Relaxed surfaces of Ca3Mg2N2O2 (R-3m)

Miller indices refer to the conventional cell with roughly a = 3.5 Å, c = 34.6 Å. A slab's termination, or an adsorbate's site, needn't be the most stable one. Unless it was free, the lattice is the bulk crystal's, which may come from another functional.

A (0001) slab (3 Ca, 2 Mg, 2 N and 2 O atoms), relaxed in r2SCAN:
9
Lattice="3.4704 0 0 -1.7352 3.0055 0 0 0 24.8724" pbc="T T F"
Mg 0 0 7.492
N 0 2.004 8.103
Ca 1.735 1.002 9.708
O 0 0 11.072
Ca 0 2.004 12.436
O 1.735 1.002 13.8
Ca 0 0 15.164
N 0 2.004 16.77
Mg 1.735 1.002 17.381

A (10-17) slab (12 Ca, 8 Mg, 8 N and 8 O atoms), relaxed in r2SCAN:
36
Lattice="3.4704 0 0 -1.7352 13.5323 0 0 0 24.4799" pbc="T T F"
Mg 0 5.602 7.606
N 1.735 6.617 8.065
Ca 0 8.641 8.127
O 1.735 10.274 8.334
Ca 0 12.022 8.471
O 0 0.13 8.614
Ca 1.735 1.864 8.619
N 0 3.722 8.727
Mg 1.735 4.689 9.3
Mg 1.735 7.215 10.078
N 0 8.231 10.616
Ca 1.735 10.171 10.668
O 0 11.853 10.805
Ca 0 0.033 10.945
O 1.735 1.703 11.08
Ca 0 3.35 11.259
N 1.735 5.294 11.292
Mg 0 6.287 11.843
Mg 0 8.803 12.637
N 1.735 9.795 13.188
Ca 0 11.74 13.221
O 1.735 13.386 13.4
Ca 1.735 1.525 13.535
O 0 3.237 13.675
Ca 1.735 4.919 13.812
N 0 6.859 13.864
Mg 1.735 7.875 14.402
Mg 1.735 10.401 15.18
N 0 11.368 15.753
O 1.735 1.428 15.866
Ca 1.735 13.226 15.861
Ca 0 3.068 16.009
O 1.735 4.816 16.146
Ca 0 6.449 16.353
N 1.735 8.473 16.415
Mg 0 9.488 16.874

A (1 0 -1 10) slab (15 Ca, 10 Mg, 10 N and 10 O atoms), relaxed in r2SCAN:
45
Lattice="3.4704 0 0 0 15.3072 0 0 0 25.2666" pbc="T T F"
N 0 3.039 7.69
Mg 1.735 4.149 7.749
Ca 1.735 1.335 7.768
O 0 14.95 8.123
Ca 1.735 13.402 8.241
Mg 1.735 7.176 8.283
Ca 1.735 10.128 8.404
O 0 11.696 8.396
N 0 8.177 8.611
N 1.735 5.375 9.499
Ca 0 3.301 10.015
Mg 0 6.339 10.047
O 1.735 1.666 10.287
Ca 0 0.025 10.411
Mg 0 8.979 10.535
O 1.735 13.609 10.611
Ca 0 11.967 10.712
N 1.735 10.055 10.956
N 0 7.226 11.96
Ca 1.735 5.333 12.303
O 0 3.689 12.419
Mg 1.735 8.315 12.395
Ca 1.735 1.967 12.633
O 0 0.245 12.847
Mg 1.735 10.926 12.872
Ca 1.735 13.908 12.964
N 0 12.015 13.306
N 1.735 9.186 14.311
Ca 0 7.274 14.555
O 1.735 5.632 14.656
Mg 0 10.262 14.731
Ca 0 3.909 14.856
O 1.735 2.268 14.979
Mg 0 12.902 15.22
Ca 0 0.633 15.251
N 1.735 13.867 15.768
N 0 11.064 16.656
O 0 7.545 16.871
Ca 1.735 9.113 16.862
Ca 1.735 5.839 17.025
Mg 1.735 12.065 16.983
O 0 4.291 17.143
Ca 1.735 2.599 17.499
Mg 1.735 15.092 17.517
N 0 0.895 17.577
